Relaxed crystal structures

Cs2MnBr4F2 (C2/m), relaxed in r2SCAN+U:
{"group": "C2/m", "cell": {"a": 12.805, "b": 7.383, "c": 7.441, "beta": 124.85}, "sites": [["Cs", "4i", 0.2487, 0, 0.7981], ["Mn", "2a", 0, 0, 0], ["Br", "8j", 0.0282, 0.2375, 0.2617], ["F", "4i", 0.1687, 0, 0.1202]]}

MnBrF2 (P4/mmm), relaxed in r2SCAN+U:
{"group": "P4/mmm", "cell": {"a": 3.839, "c": 5.258}, "sites": [["Mn", "1a", 0, 0, 0], ["Br", "1b", 0, 0, 0.5], ["F", "2f", 0, 0.5, 0]]}

MnBr (C2/m), relaxed in r2SCAN+U:
{"group": "C2/m", "cell": {"a": 6.786, "b": 3.576, "c": 9.304, "beta": 106.86}, "sites": [["Mn", "4i", 0.1694, 0, 0.3745], ["Br", "4i", 0.4211, 0, 0.1981]]}

Mn5Br8 (C2/m), relaxed in r2SCAN+U:
{"group": "C2/m", "cell": {"a": 30.835, "b": 3.792, "c": 6.494, "beta": 98.31}, "sites": [["Mn", "2a", 0, 0, 0], ["Mn", "4i", 0.6118, 0, 0.0571], ["Mn", "4i", 0.2214, 0, 0.0845], ["Br", "4i", 0.0765, 0, 0.273], ["Br", "4i", 0.6894, 0, 0.322], ["Br", "4i", 0.4649, 0, 0.2167], ["Br", "4i", 0.8555, 0, 0.1698]]}

Mn3Br5 (Pm), relaxed in r2SCAN+U:
{"group": "Pm", "cell": {"a": 18.515, "b": 3.828, "c": 6.349, "beta": 95.46}, "sites": [["Mn", "1a", 0, 0, 0], ["Mn", "1b", 0.1733, 0.5, 0.5454], ["Mn", "1a", 0.3532, 0, 0.0955], ["Mn", "1b", 0.5385, 0.5, 0.1385], ["Mn", "1a", 0.7234, 0, 0.1763], ["Mn", "1b", 0.9054, 0.5, 0.1867], ["Br", "1a", 0.1199, 0, 0.2847], ["Br", "1b", 0.2969, 0.5, 0.3188], ["Br", "1a", 0.4786, 0, 0.3622], ["Br", "1b", 0.664, 0.5, 0.4017], ["Br", "1a", 0.8511, 0, 0.4314], ["Br", "1b", 0.0462, 0.5, 0.744], ["Br", "1a", 0.231, 0, 0.7963], ["Br", "1b", 0.4132, 0.5, 0.873], ["Br", "1a", 0.5976, 0, 0.9122], ["Br", "1b", 0.7788, 0.5, 0.941]]}

Mn3Br5 (Pm), relaxed in PBE+U:
{"group": "Pm", "cell": {"a": 18.783, "b": 3.885, "c": 6.632, "beta": 93.69}, "sites": [["Mn", "1a", 0, 0, 0], ["Mn", "1b", 0.1697, 0.5, 0.5329], ["Mn", "1a", 0.3549, 0, 0.5744], ["Mn", "1b", 0.5394, 0.5, 0.6143], ["Mn", "1a", 0.7163, 0, 0.1465], ["Mn", "1b", 0.8994, 0.5, 0.1634], ["Br", "1a", 0.1154, 0, 0.2848], ["Br", "1b", 0.2953, 0.5, 0.3328], ["Br", "1a", 0.4794, 0, 0.3743], ["Br", "1b", 0.6582, 0.5, 0.3608], ["Br", "1a", 0.8417, 0, 0.3931], ["Br", "1b", 0.0476, 0.5, 0.7525], ["Br", "1a", 0.2298, 0, 0.7726], ["Br", "1b", 0.4149, 0.5, 0.8163], ["Br", "1a", 0.5976, 0, 0.8502], ["Br", "1b", 0.7748, 0.5, 0.9242]]}

Mn3Br5 (P21/m), relaxed in r2SCAN+U:
{"group": "P2_1/m", "cell": {"a": 18.768, "b": 3.81, "c": 6.497, "beta": 96.81}, "sites": [["Mn", "2e", 0.0908, 0.25, 0.0237], ["Mn", "2e", 0.2738, 0.75, 0.0707], ["Mn", "2e", 0.4531, 0.25, 0.087], ["Br", "2e", 0.6723, 0.75, 0.1591], ["Br", "2e", 0.8511, 0.25, 0.1948], ["Br", "2e", 0.0327, 0.75, 0.2435], ["Br", "2e", 0.2155, 0.25, 0.2892], ["Br", "2e", 0.4001, 0.75, 0.327]]}
